Relaxed surfaces of SiGe4Sn12 (Fd-3m)

Miller indices refer to the conventional cell with roughly a = 16.9 Å. A slab's termination, or an adsorbate's site, needn't be the most stable one. Unless it was free, the lattice is the bulk crystal's, which may come from another functional.

A (111) slab (16 Ge, 4 Si and 48 Sn atoms), relaxed in r2SCAN:
68
Lattice="11.9738 0 0 -5.9869 10.3696 0 0 0 31.1473" pbc="T T F"
Sn 1.243 1.508 6.72
Sn 5.385 8.539 6.66
Sn -1.105 5.556 6.767
Sn 3.924 1.515 7.506
Sn 6.636 6.191 7.587
Sn 0.401 7.778 7.562
Sn 0.875 3.972 8.304
Sn 5.157 3.905 8.45
Sn 3.17 7.626 8.352
Ge -4.986 9.807 8.556
Ge -2.913 6.335 8.69
Ge -0.966 9.771 8.711
Ge 3.039 5.176 9.421
Si -2.98 8.646 9.513
Sn 11.463 0.319 10.579
Sn -0.476 3.145 10.628
Sn 3.046 9.24 10.65
Sn 6.592 0.305 10.666
Sn 6.582 3.129 10.718
Sn 9.035 4.53 10.652
Si 3.029 5.18 11.892
Ge -2.98 8.639 11.973
Ge 1.003 4.009 12.683
Ge 5.054 4.01 12.716
Ge 3.031 7.519 12.694
Sn -2.961 6.15 12.929
Sn -5.137 9.896 12.894
Sn -0.813 9.87 12.934
Sn 1.625 1.904 14.195
Sn 4.417 1.897 14.212
Sn -0.506 5.604 14.197
Sn 6.564 5.617 14.215
Sn 0.892 8.021 14.205
Sn 5.169 8.037 14.199
Sn 0.887 2.332 16.891
Sn 5.164 2.332 16.898
Sn -0.511 4.748 16.888
Sn 6.556 4.753 16.902
Sn 1.63 8.452 16.897
Sn 4.422 8.46 16.891
Sn 6.855 0.476 18.176
Sn 11.168 0.479 18.174
Sn 9.011 4.215 18.174
Ge 3.025 2.844 18.405
Ge 0.996 6.344 18.404
Ge 5.041 6.354 18.405
Ge 9.011 1.725 19.122
Si 3.021 5.18 19.221
Sn 3.032 1.111 20.436
Sn -0.509 7.207 20.435
Sn 6.54 7.225 20.435
Sn -2.973 5.826 20.457
Sn -5.396 10.05 20.459
Sn -0.527 10.037 20.458
Si 9.009 1.725 21.579
Ge 3.021 5.181 21.703
Ge 10.981 0.516 22.436
Ge 6.976 0.622 22.435
Ge 9.07 4.037 22.435
Sn 3.197 2.702 22.745
Sn 0.787 6.27 22.745
Sn 5.081 6.573 22.746
Sn 0.412 2.532 23.476
Sn 6.621 4.246 23.475
Sn 2.033 8.767 23.475
Sn 5.459 1.833 24.408
Sn -1.096 4.746 24.408
Sn 4.703 8.966 24.409

A (100) slab (16 Ge, 4 Si and 48 Sn atoms), relaxed in r2SCAN:
68
Lattice="11.9738 0 0 0 11.9738 0 0 0 29.8427" pbc="T T F"
Sn 6.754 2.404 7.263
Sn 11.207 2.404 7.263
Sn 6.754 9.57 7.263
Sn 11.207 9.57 7.263
Ge 8.98 3.72 7.825
Ge 8.98 8.253 7.825
Sn 7.563 0 8.709
Sn 10.398 0 8.709
Si 8.98 5.987 8.75
Sn 2.993 4.62 9.195
Sn 2.993 7.354 9.195
Sn 0.372 3.738 9.504
Sn 5.615 3.738 9.504
Sn 0.372 8.235 9.504
Sn 5.615 8.235 9.504
Ge 6.944 5.987 10.08
Ge 11.017 5.987 10.08
Ge 6.999 0 11.345
Ge 10.961 0 11.345
Sn 0.516 2.112 11.818
Sn 5.471 2.112 11.818
Sn 0.516 9.862 11.818
Sn 5.471 9.862 11.818
Sn 7.577 5.987 12.656
Sn 10.383 5.987 12.656
Si 8.98 0 12.809
Sn 2.993 1.398 12.981
Sn 2.993 10.576 12.981
Sn 6.841 3.523 13.804
Sn 11.12 3.523 13.804
Sn 6.841 8.45 13.804
Sn 11.12 8.45 13.804
Ge 8.98 2.007 14.257
Ge 8.98 9.967 14.257
Ge 2.993 2.007 15.586
Ge 2.993 9.967 15.586
Sn 0.854 3.523 16.038
Sn 5.133 3.523 16.038
Sn 0.854 8.45 16.038
Sn 5.133 8.45 16.038
Sn 8.98 1.398 16.862
Sn 8.98 10.576 16.862
Si 2.993 0 17.034
Sn 1.591 5.987 17.186
Sn 4.396 5.987 17.186
Sn 6.503 2.112 18.025
Sn 11.458 2.112 18.025
Sn 6.503 9.862 18.025
Sn 11.458 9.862 18.025
Ge 1.012 0 18.498
Ge 4.974 0 18.498
Ge 0.957 5.987 19.763
Ge 5.03 5.987 19.763
Sn 6.359 3.738 20.339
Sn 11.602 3.738 20.339
Sn 6.359 8.235 20.339
Sn 11.602 8.235 20.339
Sn 8.98 4.62 20.648
Sn 8.98 7.354 20.648
Sn 1.576 0 21.134
Sn 4.411 0 21.134
Si 2.993 5.987 21.093
Ge 2.993 3.72 22.017
Ge 2.993 8.253 22.017
Sn 0.767 2.404 22.579
Sn 5.22 2.404 22.579
Sn 0.767 9.57 22.579
Sn 5.22 9.57 22.579

A (331) slab (24 Ge, 6 Si and 72 Sn atoms), relaxed in r2SCAN:
102
Lattice="11.9738 0 0 5.9869 26.0962 0 0 0 25.581" pbc="T T F"
Sn 4.877 3.083 6.636
Sn 1.159 3.071 6.657
Sn 10.811 13.051 7.768
Sn 11.609 22.891 7.909
Sn 6.402 22.908 7.992
Sn 6.629 1.332 8.088
Sn 11.298 1.367 8.071
Si 8.978 17.231 8.052
Ge 7.062 15.949 8.153
Sn 14.88 17.722 8.163
Sn 11.646 4.775 8.328
Ge 10.733 15.701 8.332
Sn 6.307 4.721 8.404
Sn 8.156 13.627 8.575
Sn 9.005 21.94 8.583
Ge 3.023 2.961 8.746
Sn 4.716 8.545 8.893
Ge 8.985 19.319 9.24
Ge 8.961 1.696 9.307
Sn 8.996 4.347 9.281
Ge 14.94 20.036 9.435
Sn 11.431 25.309 9.54
Sn 6.519 25.365 9.551
Sn 2.058 8.43 9.795
Sn 5.166 16.879 9.754
Sn 12.631 16.857 9.796
Sn 3.005 0.562 9.985
Sn 5.198 21.318 10.084
Sn 12.735 21.338 10.082
Ge 4.948 6.129 10.202
Ge 12.986 6.028 10.261
Si 3.007 4.692 10.55
Sn 11.122 12.704 10.685
Sn 6.763 19.046 10.7
Sn 11.167 19.086 10.742
Sn 6.808 12.62 10.88
Sn 5.034 10.344 11.202
Sn 12.819 10.484 11.364
Si 8.971 0.695 11.539
Sn 5.414 14.898 11.794
Sn 12.549 14.879 11.82
Ge 12.921 25.43 11.769
Ge 17.007 25.434 11.784
Sn 8.975 4.923 12.004
Sn 13.574 22.911 12.264
Sn 16.382 22.906 12.28
Sn 6.502 6.225 12.362
Sn 11.461 6.182 12.437
Ge 9.012 12.577 12.39
Sn 2.985 1.191 12.716
Ge 2.997 11.276 12.729
Ge 2.99 3.833 12.852
Sn 14.976 13.918 12.865
Sn 6.5 8.927 13.144
Ge 8.949 2.532 13.191
Sn 11.459 8.883 13.219
Sn 7.566 18.299 13.301
Sn 10.373 18.294 13.317
Sn 8.986 10.186 13.577
Sn 0.573 0.211 13.787
Sn 5.412 0.229 13.761
Ge 6.941 15.771 13.797
Ge 11.026 15.774 13.812
Si 8.99 14.413 14.042
Sn 5.142 4.625 14.217
Sn 12.926 4.764 14.379
Sn 11.152 2.488 14.701
Sn 12.781 22.118 14.839
Sn 6.838 2.404 14.896
Sn 5.211 22.159 14.881
Si 2.98 10.417 15.031
Ge 4.975 9.08 15.32
Ge 13.012 8.98 15.379
Sn 6.776 19.887 15.497
Sn 11.212 19.867 15.499
Sn 14.956 14.546 15.596
Sn 3.929 6.679 15.786
Sn 6.807 24.325 15.827
Sn 11.317 24.347 15.785
Sn 5.454 15.84 16.03
Sn 12.517 15.895 16.041
Ge 9.007 21.169 16.146
Sn 8.965 10.761 16.3
Ge 9 13.412 16.274
Ge 14.963 21.886 16.341
Sn 13.244 6.564 16.688
Ge 2.964 12.148 16.835
Sn 9.805 1.482 17.006
Sn 14.943 19.265 16.998
Sn 11.653 10.387 17.177
Ge 13.215 25.504 17.249
Sn 6.315 10.333 17.253
Sn 9.067 23.483 17.418
Ge 16.886 25.256 17.428
Sn 6.662 13.741 17.51
Sn 11.332 13.776 17.493
Si 14.97 23.974 17.529
Sn 5.572 18.297 17.589
Sn 12.338 18.313 17.672
Sn 7.149 2.058 17.813
Sn 4.828 12.037 18.924
Sn 13.084 12.025 18.945

A (331) slab (24 Ge, 6 Si and 72 Sn atoms), relaxed in r2SCAN:
102
Lattice="11.9738 0 0 5.9869 26.0962 0 0 0 25.581" pbc="T T F"
Sn 1.123 3.067 6.696
Sn 4.889 3.07 6.687
Ge 6.75 15.999 7.46
Sn 10.631 13.03 7.798
Sn 11.537 22.826 7.944
Sn 6.37 22.859 7.941
Sn 6.609 1.303 8.139
Sn 11.315 1.341 8.129
Si 8.79 16.989 8.173
Sn 11.626 4.817 8.331
Ge 10.703 15.656 8.349
Sn 14.886 17.693 8.342
Sn 6.303 4.763 8.413
Sn 8.016 13.914 8.496
Sn 8.942 21.779 8.549
Ge 3.005 2.954 8.754
Sn 4.73 8.563 8.911
Ge 8.954 19.164 9.233
Ge 8.959 1.699 9.317
Sn 8.984 4.365 9.287
Ge 14.934 20 9.508
Sn 5.319 16.82 9.625
Sn 6.528 25.291 9.552
Sn 11.404 25.253 9.554
Sn 2.065 8.45 9.819
Sn 12.584 16.82 9.803
Sn 2.988 0.548 9.987
Sn 5.2 21.308 10.065
Sn 12.714 21.312 10.094
Ge 4.932 6.136 10.222
Ge 12.975 6.041 10.272
Si 2.987 4.692 10.556
Sn 11.107 12.701 10.683
Sn 6.753 19.037 10.709
Sn 11.136 19.053 10.726
Sn 6.833 12.706 10.852
Sn 5.091 10.409 11.195
Sn 12.837 10.507 11.375
Si 8.972 0.692 11.542
Sn 5.415 14.936 11.785
Sn 12.54 14.862 11.831
Ge 12.923 25.425 11.764
Ge 17.007 25.419 11.782
Sn 8.965 4.92 12.013
Sn 13.576 22.901 12.26
Sn 16.385 22.884 12.266
Sn 6.492 6.225 12.376
Ge 9.009 12.58 12.392
Sn 11.449 6.173 12.452
Sn 2.974 1.167 12.72
Ge 3.026 11.292 12.729
Ge 2.961 3.816 12.852
Sn 14.987 13.941 12.861
Sn 6.512 8.935 13.129
Ge 8.952 2.529 13.189
Sn 11.468 8.884 13.205
Sn 7.563 18.321 13.315
Sn 10.372 18.304 13.321
Sn 8.996 10.188 13.568
Sn 0.572 0.172 13.796
Sn 5.421 0.247 13.751
Ge 6.941 15.785 13.799
Ge 11.024 15.78 13.817
Si 8.989 14.416 14.039
Sn 5.123 4.602 14.206
Sn 12.869 4.7 14.386
Sn 11.128 2.403 14.729
Sn 6.853 2.407 14.898
Sn 5.221 22.168 14.872
Sn 12.811 22.151 14.855
Si 3 10.416 15.025
Ge 4.985 9.067 15.31
Ge 13.029 8.972 15.359
Sn 6.774 19.896 15.516
Sn 11.234 19.892 15.487
Sn 14.973 14.56 15.594
Sn 3.922 6.658 15.762
Sn 11.363 24.384 15.778
Sn 5.446 15.914 16.029
Sn 12.544 15.951 16.027
Sn 6.655 24.384 15.956
Ge 9.013 21.205 16.073
Sn 8.976 10.744 16.294
Ge 9.002 13.409 16.264
Ge 14.994 22.04 16.348
Sn 13.231 6.545 16.67
Ge 2.982 12.154 16.827
Sn 15.006 19.426 17.032
Sn 9.945 1.195 17.085
Sn 6.335 10.292 17.25
Sn 11.658 10.345 17.168
Sn 9.061 23.512 17.239
Ge 13.244 25.549 17.232
Sn 11.352 13.805 17.442
Si 15.158 24.215 17.408
Sn 6.646 13.767 17.452
Sn 5.604 18.345 17.64
Sn 12.411 18.379 17.637
Sn 7.329 2.078 17.783
Ge 17.197 25.206 18.121
Sn 4.864 12.041 18.885
Sn 13.072 12.038 18.894

A (311) slab (16 Ge, 4 Si and 48 Sn atoms), relaxed in r2SCAN with the first 28 atoms held:
68
Lattice="11.9738 0 0 -5.9869 19.8562 0 0 0 25.4697" pbc="T T F"
Si 8.98 0.903 10.82
Sn 0.55 3.266 10.843
Sn 5.437 3.266 10.843
Ge -0.969 7.513 10.838
Ge 6.956 7.513 10.838
Ge 2.993 18.318 11.252
Sn 0.55 9.645 11.352
Sn 5.437 9.645 11.352
Sn 2.993 2.076 11.605
Sn -0.846 16.169 12.246
Sn 6.833 16.169 12.246
Sn -1.597 13.449 12.286
Sn 7.584 13.449 12.286
Ge -2.993 17.733 12.492
Ge 8.98 2.123 12.978
Sn -0.846 3.687 13.224
Sn 6.833 3.687 13.224
Sn -1.597 6.407 13.184
Sn 7.584 6.407 13.184
Sn 2.993 17.78 13.865
Sn 0.55 10.212 14.117
Sn 5.437 10.212 14.117
Ge 2.993 1.539 14.218
Ge -0.969 12.344 14.631
Ge 6.956 12.344 14.631
Sn 0.55 16.59 14.627
Sn 5.437 16.59 14.627
Si -2.993 18.954 14.649
Sn -0.524 5.729 6.721
Sn 6.511 5.729 6.721
Ge 8.98 6.349 7.714
Sn 7.583 3.311 7.77
Sn 10.378 3.311 7.77
Sn -5.296 19.396 8.453
Sn -0.691 19.396 8.453
Sn 0.523 5.779 9.458
Sn 5.463 5.779 9.458
Ge 6.916 1.453 9.576
Ge 11.045 1.453 9.576
Sn 2.993 7.207 9.569
Si 8.98 7.95 9.608
Sn 2.993 9.99 9.691
Ge -2.993 10.374 9.808
Sn -0.794 11.778 10.046
Sn 6.781 11.778 10.046
Sn 0.57 17.695 10.303
Sn 5.417 17.695 10.303
Sn -2.993 19.405 10.343
Sn 8.98 0.451 15.127
Sn 0.57 2.161 15.167
Sn 5.417 2.161 15.167
Sn -0.794 8.078 15.424
Sn 6.781 8.078 15.424
Ge 8.98 9.482 15.662
Sn 2.993 9.866 15.779
Si -2.993 11.907 15.862
Sn 2.993 12.649 15.901
Ge -5.058 18.403 15.894
Ge -0.929 18.403 15.894
Sn 0.523 14.077 16.012
Sn 5.463 14.077 16.012
Sn 6.678 0.46 17.017
Sn 11.283 0.46 17.017
Sn -4.391 16.546 17.7
Sn -1.596 16.546 17.7
Ge -2.993 13.507 17.756
Sn -0.524 14.127 18.748
Sn 6.511 14.127 18.748
